Relaxed surfaces of Ca3Y4S8 (R-3m)

Miller indices refer to the conventional cell with roughly a = 7.9 Å, c = 19.4 Å. A slab's termination, or an adsorbate's site, needn't be the most stable one. Unless it was free, the lattice is the bulk crystal's, which may come from another functional.

A (01-12) slab (6 Ca, 16 S and 8 Y atoms), relaxed in r2SCAN with the first 15 atoms held:
30
Lattice="7.8654 0 0 0 7.9561 0 0 0 23.778" pbc="T T F"
S 3.933 3.974 10.425
S 0 0.094 10.535
S 3.933 0.073 10.5
Y 1.966 2.034 10.48
Y 5.899 2.034 10.48
S 0 3.995 10.461
Ca 1.966 6.012 10.48
Ca 5.899 6.012 10.48
S 1.952 2.016 13.243
S 5.914 2.016 13.243
Y 0 0.09 13.277
Y 3.933 0.09 13.277
Ca 0 4.068 13.277
S 1.952 6.121 13.31
S 5.914 6.121 13.31
S 2.004 5.862 7.63
S 5.861 5.862 7.63
Ca 3.933 0.007 7.702
S 1.996 2.119 7.698
S 5.869 2.119 7.698
Y 0 4.02 7.799
Y 3.933 4.009 7.791
Y 2.001 6.077 15.921
Y 5.865 6.077 15.921
Ca 2.007 2.163 15.973
Ca 5.858 2.163 15.973
S 0 0.072 16.135
S 3.933 0.087 16.134
S 0 4.164 16.156
S 3.933 4.205 16.452

A (0001) slab (12 Ca, 32 S and 16 Y atoms), relaxed in r2SCAN with the first 22 atoms held:
60
Lattice="7.8654 0 0 0 13.6233 0 0 0 28.3657" pbc="T T F"
S 0 0 12.516
S 3.933 0.017 12.478
S 1.981 3.397 12.478
S 5.884 3.397 12.478
S 0 6.829 12.478
S 3.933 6.812 12.516
S 1.952 10.209 12.478
S 5.914 10.209 12.478
Ca 1.966 1.135 14.183
Ca 5.899 1.135 14.183
Ca 3.933 4.541 14.183
Ca 1.966 7.947 14.183
Ca 5.899 7.947 14.183
Ca 0 11.353 14.183
S 0 2.253 15.887
S 3.933 2.271 15.85
S 1.981 5.685 15.887
S 5.884 5.685 15.887
S 0 9.082 15.85
S 3.933 9.065 15.887
S 1.952 12.497 15.887
S 5.914 12.497 15.887
Ca 1.967 3.318 7.772
Ca 5.899 3.294 7.771
Ca 5.893 10.21 7.989
S 3.941 4.516 9.312
S 7.859 4.504 9.312
S 1.945 1.164 9.387
S 5.917 1.155 9.402
S 1.996 7.918 9.443
S 5.887 7.963 9.359
S 3.961 11.343 9.362
S 7.824 11.355 9.36
Y 1.979 12.484 10.844
Y 3.929 2.248 10.916
Y 1.946 5.692 10.878
Y 5.918 5.671 10.894
Y 0.05 9.048 10.863
Y 3.893 9.075 10.908
Y 5.879 12.499 10.928
Y 0 2.279 10.955
Y 1.967 3.411 17.401
Y 3.957 6.791 17.44
Y 5.917 3.437 17.453
Y 7.862 6.79 17.478
Y 1.947 10.238 17.471
Y 5.918 10.25 17.468
Y 0.002 13.575 17.512
Y 3.937 13.608 17.534
S 0.004 11.312 18.919
S 1.954 1.173 18.996
S 5.924 1.19 19.012
S 3.917 4.537 18.964
S 0.034 4.551 19.045
S 1.975 7.913 19.044
S 5.886 7.962 18.99
S 3.927 11.3 19.007
Ca 0.025 2.261 20.471
Ca 3.972 9.06 20.471
Ca 2.093 5.599 20.629

A (01-15) slab (9 Ca, 24 S and 12 Y atoms), relaxed in r2SCAN with the first 19 atoms held:
45
Lattice="7.8654 0 0 3.9327 13.0982 0 0 0 25.4051" pbc="T T F"
S 3.933 1.444 11.047
S 5.884 7.933 10.96
S 9.847 7.933 10.96
S 7.865 1.448 11.088
Y 1.966 3.226 11.867
Y 5.899 3.226 11.867
Ca 3.933 9.775 11.867
S 3.933 5.004 12.646
S 7.865 5.007 12.687
S 5.884 11.616 12.774
S 9.847 11.616 12.774
Y 3.933 0.274 13.566
Y 7.865 0.274 13.566
Ca 5.899 6.823 13.566
Ca 9.832 6.823 13.566
S 1.952 2.029 14.358
S 5.914 2.029 14.358
S 3.933 8.638 14.445
S 7.865 8.642 14.486
S 7.865 7.589 7.787
S 3.933 7.683 7.767
Y 5.944 9.171 8.622
Y 9.787 9.171 8.622
Ca 3.933 2.797 8.689
S 7.865 11.196 8.866
S 3.933 11.005 9.293
S 1.984 4.403 9.357
S 5.881 4.403 9.357
Y 7.865 6.126 10.055
Y 3.933 6.189 10.067
Ca 5.919 12.679 10.291
Ca 9.812 12.679 10.291
Ca 7.865 3.925 15.321
Y 5.93 10.44 15.339
Y 9.8 10.44 15.339
S 3.933 12.177 16.079
S 7.865 12.268 16.126
S 1.914 5.734 16.185
S 5.951 5.734 16.185
Ca 1.888 0.917 16.833
Ca 5.977 0.917 16.833
Y 3.933 7.435 16.855
Y 7.865 7.531 16.907
S 5.853 9.106 17.657
S 9.878 9.106 17.657

A (02-21) slab (12 Ca, 32 S and 16 Y atoms), relaxed in r2SCAN with the first 19 atoms held:
60
Lattice="7.8654 0 0 -3.9327 13.2615 0 0 0 28.7222" pbc="T T F"
Y 1.966 3.024 12.683
Y 5.899 3.024 12.683
Y 0 9.655 12.683
Y 3.933 9.655 12.683
S 3.933 1.254 13.528
S -1.952 7.923 13.526
S 1.952 7.923 13.526
S 0 1.288 13.551
Ca 0 6.048 14.361
Ca -1.966 12.678 14.361
Ca 1.966 12.678 14.361
S 1.952 4.172 15.196
S 5.914 4.172 15.196
S 0 10.808 15.171
S 3.933 10.841 15.194
Y 0 2.441 16.039
Y 3.933 2.441 16.039
Y -1.966 9.071 16.039
Y 1.966 9.071 16.039
Ca 1.864 0.524 7.834
Ca 6.001 0.524 7.834
S 3.933 11.747 8.182
S 1.949 5.264 8.523
S 5.917 5.264 8.523
S 0 11.978 8.486
Y 0 3.698 9.24
Y 3.933 3.748 9.253
Y -1.992 10.332 9.453
Y 1.992 10.332 9.453
S 0 8.563 10.126
S 1.999 1.88 10.185
S 5.866 1.88 10.185
S 3.933 8.547 10.151
Ca 1.986 6.64 10.891
Ca 5.88 6.64 10.891
Ca 3.933 0.056 11.01
S 3.933 4.747 11.796
S 0 4.776 11.823
S -1.96 11.423 11.847
S 1.96 11.423 11.847
S 1.968 0.697 16.944
S 5.897 0.697 16.944
S 0 7.284 16.875
S 3.933 7.307 16.859
Ca 1.961 5.461 17.671
Ca 5.905 5.461 17.671
Ca 3.933 12.038 17.932
S 3.933 3.703 18.399
S 0 3.596 18.607
S -1.976 10.083 18.617
S 1.976 10.083 18.617
Y 0 8.345 19.318
Y 3.933 8.355 19.287
Y 1.947 1.844 19.396
Y 5.918 1.844 19.396
S 0 0.317 20.236
S 2.005 6.705 20.241
S 5.86 6.705 20.241
Ca 3.933 4.849 20.905
S 3.933 2.069 21.213

A (10-11) slab (6 Ca, 16 S and 8 Y atoms), relaxed in r2SCAN with the first 11 atoms held:
30
Lattice="7.8654 0 0 -3.9327 6.9162 0 0 0 28.1296" pbc="T T F"
Y 1.966 1.222 12.444
Y 5.899 1.222 12.444
Ca 3.933 4.68 12.444
S 0 2.319 14.045
S 3.933 2.36 14.041
S -1.981 5.914 14.084
S 1.981 5.914 14.084
Y 0 0.104 15.661
Y 3.933 0.104 15.661
Ca -1.966 3.562 15.661
Ca 1.966 3.562 15.661
S 1.949 1.108 7.761
S 5.917 1.108 7.761
Y 3.933 2.129 9.124
Y 0 2.191 9.127
Ca -1.9 5.777 9.255
Ca 1.9 5.777 9.255
S 2.027 3.405 10.739
S 5.838 3.405 10.739
S 0 0.059 10.86
S 3.933 0.083 10.891
S 0 4.76 17.156
S 1.974 1.224 17.315
S 5.892 1.224 17.315
S 3.933 4.768 17.368
Y -1.982 5.94 18.905
Y 1.982 5.94 18.905
Ca 0 2.474 19.014
S 0 0.065 20.321
S 0 4.962 20.404
